Relaxed crystal structures

BaVF4 (Cmc21), relaxed in r2SCAN+U:
{"group": "Cmc2_1", "cell": {"a": 4.213, "b": 14.858, "c": 5.941}, "sites": [["Ba", "4a", 0.5, 0.3488, 0.455], ["V", "4a", 0, 0.4124, 0.0026], ["F", "4a", 0, 0.3345, 0.7179], ["F", "4a", 0, 0.2978, 0.1992], ["F", "4a", 0, 0.4679, 0.3267], ["F", "4a", 0.5, 0.4163, 0.0116]]}

SrVF4 (Cmc21), relaxed in r2SCAN+U:
{"group": "Cmc2_1", "cell": {"a": 4.09, "b": 14.85, "c": 5.648}, "sites": [["Sr", "4a", 0.5, 0.3372, 0.445], ["V", "4a", 0, 0.4123, 0.0031], ["F", "4a", 0, 0.3318, 0.704], ["F", "4a", 0, 0.2945, 0.2024], ["F", "4a", 0, 0.462, 0.3477], ["F", "4a", 0.5, 0.4073, 0.0253]]}

TlVF3 (Pm-3m), relaxed in r2SCAN+U:
{"group": "Pm-3m", "cell": {"a": 4.19}, "sites": [["Tl", "1b", 0.5, 0.5, 0.5], ["V", "1a", 0, 0, 0], ["F", "3d", 0.5, 0, 0]]}

MgVF4 (Cmmm), relaxed in r2SCAN+U:
{"group": "Cmmm", "cell": {"a": 6.711, "b": 6.733, "c": 3.102}, "sites": [["V", "2a", 0, 0, 0], ["Mg", "2c", 0.5, 0, 0.5], ["F", "4g", 0.3104, 0, 0], ["F", "4j", 0, 0.2069, 0.5]]}

MgV2F6 (P21), relaxed in r2SCAN+U:
{"group": "P2_1", "cell": {"a": 6.05, "b": 4.533, "c": 7.967, "beta": 101}, "sites": [["V", "2a", 0.4194, -0.0024, 0.6679], ["V", "2a", 0.9139, 0, 0.666], ["Mg", "2a", 0.2543, 0.008, 0.0192], ["F", "2a", 0.1985, 0.2133, 0.7941], ["F", "2a", 0.6945, 0.2583, 0.7777], ["F", "2a", 0.0275, 0.2709, 0.1016], ["F", "2a", 0.524, 0.2686, 0.1006], ["F", "2a", 0.8618, 0.2536, 0.4443], ["F", "2a", 0.3627, 0.2592, 0.4506]]}

MgV2F6 (P21), relaxed in r2SCAN+U:
{"group": "P2_1", "cell": {"a": 6.193, "b": 4.561, "c": 7.78, "beta": 101.1}, "sites": [["V", "2a", 0.4131, 0, 0.6602], ["Mg", "2a", 0.9131, 0.0048, 0.6558], ["V", "2a", 0.2503, -0.0034, 0.0164], ["F", "2a", 0.1811, 0.2122, 0.7757], ["F", "2a", 0.6973, 0.2379, 0.7594], ["F", "2a", 0.0337, 0.2727, 0.1185], ["F", "2a", 0.5308, 0.2524, 0.1102], ["F", "2a", 0.8748, 0.2746, 0.4518], ["F", "2a", 0.3505, 0.281, 0.4472]]}

MgV2F6 (P1), relaxed in r2SCAN+U:
{"group": "P1", "cell": {"a": 6.101, "b": 4.583, "c": 7.876, "alpha": 89.72, "beta": 101.36, "gamma": 89.9}, "sites": [["V", "1a", 0.415, 0, 0.662], ["V", "1a", 0.9138, 0.0004, 0.6639], ["V", "1a", 0.2535, -0.0012, 0.0274], ["V", "1a", 0.7451, 0.4969, 0.994], ["Mg", "1a", 0.583, 0.4971, 0.3462], ["Mg", "1a", 0.0856, 0.4988, 0.3466], ["F", "1a", 0.1974, 0.2204, 0.7892], ["F", "1a", 0.6905, 0.249, 0.7703], ["F", "1a", 0.0296, 0.266, 0.1275], ["F", "1a", 0.5281, 0.2662, 0.1271], ["F", "1a", 0.8617, 0.278, 0.45], ["F", "1a", 0.3595, 0.2769, 0.4466], ["F", "1a", 0.8053, 0.7016, 0.2337], ["F", "1a", 0.3083, 0.728, 0.2457], ["F", "1a", 0.9715, 0.7624, 0.8965], ["F", "1a", 0.4703, 0.7651, 0.8953], ["F", "1a", 0.1347, 0.7607, 0.5487], ["F", "1a", 0.6357, 0.766, 0.5447]]}

LiVF3 (Cmc21), relaxed in r2SCAN+U:
{"group": "Cmc2_1", "cell": {"a": 3.147, "b": 14.282, "c": 4.995}, "sites": [["Li", "4a", 0, 0.0421, 0], ["V", "4a", 0, 0.333, 0.0176], ["F", "4a", 0, 0.0875, 0.3547], ["F", "4a", 0, 0.2428, 0.688], ["F", "4a", 0, 0.4255, 0.3303]]}

LiVF3 (Cmc21), relaxed in r2SCAN+U:
{"group": "Cmc2_1", "cell": {"a": 2.984, "b": 15.267, "c": 5.025}, "sites": [["Li", "4a", 0, 0.5505, 0.217], ["V", "4a", 0, 0.3307, 0.1389], ["F", "4a", 0, 0.1112, 0.3965], ["F", "4a", 0, 0.2252, 0.8718], ["F", "4a", 0, 0.4417, 0.3625]]}

BeV2F6 (P21), relaxed in r2SCAN+U:
{"group": "P2_1", "cell": {"a": 6.447, "b": 4.704, "c": 7.14, "beta": 102.82}, "sites": [["V", "2a", 0.0775, 0.5, 0.326], ["V", "2a", 0.585, 0.5004, 0.3255], ["Be", "2a", 0.7716, -0.017, 0.0868], ["F", "2a", 0.7924, 0.3031, 0.1662], ["F", "2a", 0.2846, 0.4302, 0.1389], ["F", "2a", -0.0103, 0.8488, 0.1578], ["F", "2a", 0.5879, 0.8528, 0.1593], ["F", "2a", 0.3716, 0.6625, 0.4806], ["F", "2a", 0.8711, 0.6409, 0.4958]]}
